Relaxed structures: Fm-3m Pt(110) on Ia-3 AgSbF6(110)

6 cells of Pt(110) on 1 of AgSbF6(110), with [1-14] along [1-1-1]; the film is strained by −0.5% and −0.5% in the plane and +1.1% along its normal. The learned potential PET-MAD placed the film on the substrate, for up to three pairs of terminations. DFT then relaxed up to 6 Å on each side of the interface, with the rest of the substrate held and the rest of the film rigid, and the same atoms of each slab alone.

The interface (Ag12F72Pt54Sb12), relaxed in r2SCAN+rVV10:
150
Lattice="8.3029 0 0 -2.7677 7.8281 0 0 0 48" pbc="T T F"
F 0.068 5.85 7.378
F 5.534 2.807 7.752
F 4.97 0.153 8.158
F 6.122 5.532 8.855
F -0.118 3.686 8.986
F 7.211 1.082 9.066
Sb 5.377 1.667 9.223
Sb -0.299 5.569 9.187
Ag 3.839 6.223 9.415
F 3.547 2.148 9.453
F -0.414 7.453 9.495
F 1.566 5.628 9.633
Ag 1.137 1.671 9.733
F 5.883 3.04 10.438
F 5.264 0.476 10.736
F 5.404 7.194 11.002
F -0.65 5.326 11.053
F 1.642 3.366 11.346
F 3.859 4.896 11.562
F -0.569 1.706 12.165
F 1.793 0.498 12.402
F 3.896 2.429 12.514
Ag 6.609 3.871 12.647
Sb 2.75 3.933 12.777
Sb 5.53 7.825 12.789
Ag 4.169 0.062 12.866
F 1.643 5.456 13.012
F 3.729 7.327 13.138
F 6.075 6.107 13.384
F 1.643 2.943 13.968
F 3.892 4.458 14.214
F 6.075 2.294 14.377
F 0.138 0.622 14.572
F 0.138 7.113 14.735
F -0.54 4.487 14.981
F 3.732 1.893 15.565
F 5.673 0.094 15.812
F 1.803 5.316 15.923
Ag 1.384 1.957 16.169
Sb 5.535 1.957 16.169
Sb 0 5.871 16.169
Ag 4.152 5.871 16.169
F -1.803 6.427 16.416
F 5.397 3.82 16.527
F 7.338 2.021 16.774
F 0.54 7.255 17.358
F -0.138 4.629 17.604
F 2.63 3.292 17.766
F 4.995 1.62 17.962
F 4.411 7.284 18.124
F 1.125 0.971 18.371
F 2.227 5.635 18.955
F 4.57 4.405 19.201
F -1.643 6.314 19.313
Sb 0 0 19.559
Ag 4.152 0 19.559
Ag -1.384 3.914 19.559
Sb 2.768 3.914 19.559
F 7.178 1.514 19.805
F 0.965 3.423 19.917
F 3.308 2.193 20.163
F 4.411 6.857 20.747
F 1.125 0.544 20.994
F 0.54 6.208 21.156
F 2.906 4.536 21.352
F 5.673 3.199 21.514
F 4.995 0.573 21.76
F -1.851 5.828 22.324
F 7.371 1.392 22.65
F 0.084 4.032 22.553
Ag 1.472 2.109 22.739
Sb -0.057 5.89 22.942
Ag 4.04 6.182 22.922
Sb 5.576 1.953 22.961
F 3.772 2.49 23.253
F -0.193 7.754 23.252
F 1.754 5.917 23.529
F 6.117 3.29 24.16
F 5.483 0.685 24.364
F 5.531 7.318 24.512
F -0.579 5.53 24.713
F 1.754 3.485 24.822
F 4.021 5.064 25.09
F -0.265 1.86 25.784
F 2.108 0.491 26.01
Sb 0.276 0.126 26.248
Sb 2.781 4.206 26.205
F 3.856 2.665 26.412
F 1.718 5.758 26.435
F 4.024 7.592 26.854
F -2.051 6.233 26.95
F 1.517 3.369 27.442
F 3.749 4.884 27.738
Ag 4.458 0.315 27.907
Ag -1.083 4.249 28.003
F 0.54 0.821 28.051
Pt 2.216 0.956 29.568
Pt 5.875 2.268 29.575
Pt 4.955 4.907 29.613
Pt 0.338 6.192 29.59
Pt 3.992 7.512 29.643
Pt 1.25 3.578 29.67
Pt 4.433 0.349 30.85
Pt -0.155 1.632 30.912
Pt 3.562 2.946 30.857
Pt -1.101 4.256 30.875
Pt 2.629 5.567 30.886
Pt -1.991 6.873 30.88
Pt 2.137 1.012 32.328
Pt 5.819 2.305 32.34
Pt 1.212 3.627 32.289
Pt 4.905 4.923 32.329
Pt 0.293 6.226 32.337
Pt 3.967 7.537 32.339
Pt 4.431 0.357 33.694
Pt -0.167 1.664 33.713
Pt 3.514 2.972 33.696
Pt -1.094 4.27 33.691
Pt 2.592 5.569 33.707
Pt -2.013 6.886 33.703
Pt 2.137 1.007 35.094
Pt 5.827 2.311 35.094
Pt 1.214 3.616 35.094
Pt 4.904 4.921 35.094
Pt 0.292 6.225 35.094
Pt 3.982 7.53 35.094
Pt 4.443 0.356 36.47
Pt -0.17 1.661 36.47
Pt 3.521 2.965 36.47
Pt -1.092 4.27 36.47
Pt 2.598 5.575 36.47
Pt -2.015 6.879 36.47
Pt 2.137 1.01 37.872
Pt 5.827 2.315 37.872
Pt 1.215 3.62 37.872
Pt 4.905 4.924 37.872
Pt 0.292 6.229 37.872
Pt 3.982 7.534 37.872
Pt 4.442 0.361 39.371
Pt -0.171 1.665 39.371
Pt 3.519 2.97 39.371
Pt -1.093 4.275 39.371
Pt 2.597 5.58 39.371
Pt -2.016 6.884 39.371
Pt 2.135 1.017 40.572
Pt 5.825 2.321 40.572
Pt 1.212 3.626 40.572
Pt 4.902 4.931 40.572
Pt 0.289 6.235 40.572
Pt 3.98 7.54 40.572

The strained slab of Fm-3m Pt(110) alone (Pt54), relaxed in r2SCAN+rVV10:
54
Lattice="8.3029 0 0 -2.7677 7.8281 0 0 0 24" pbc="T T F"
Pt 2.158 0.996 6.572
Pt 5.848 2.301 6.572
Pt 1.236 3.605 6.572
Pt 4.926 4.91 6.572
Pt 0.313 6.215 6.572
Pt 4.003 7.52 6.572
Pt -0.149 1.649 7.75
Pt -1.071 4.259 7.75
Pt -1.994 6.868 7.75
Pt 4.464 0.345 7.751
Pt 3.541 2.954 7.752
Pt 2.619 5.563 7.75
Pt 2.155 0.999 9.261
Pt 5.846 2.304 9.26
Pt 1.233 3.609 9.26
Pt 4.923 4.914 9.26
Pt 0.31 6.218 9.26
Pt 4.001 7.523 9.26
Pt 4.462 0.347 10.609
Pt -0.151 1.652 10.609
Pt 3.539 2.957 10.609
Pt -1.074 4.261 10.609
Pt 2.616 5.566 10.609
Pt -1.996 6.871 10.609
Pt 2.155 0.999 12.008
Pt 5.845 2.304 12.008
Pt 1.233 3.609 12.008
Pt 4.923 4.913 12.008
Pt 0.31 6.218 12.008
Pt 4 7.523 12.008
Pt 4.462 0.349 13.385
Pt -0.151 1.653 13.385
Pt 3.539 2.958 13.385
Pt -1.074 4.263 13.385
Pt 2.617 5.567 13.385
Pt -1.996 6.872 13.385
Pt 2.156 1.003 14.786
Pt 5.846 2.308 14.786
Pt 1.233 3.612 14.786
Pt 4.924 4.917 14.786
Pt 0.311 6.222 14.786
Pt 4.001 7.527 14.786
Pt 4.46 0.354 16.285
Pt -0.152 1.658 16.285
Pt 3.538 2.963 16.285
Pt -1.075 4.268 16.285
Pt 2.615 5.572 16.285
Pt -1.997 6.877 16.285
Pt 2.153 1.009 17.486
Pt 5.843 2.314 17.486
Pt 1.231 3.619 17.486
Pt 4.921 4.923 17.486
Pt 0.308 6.228 17.486
Pt 3.998 7.533 17.486
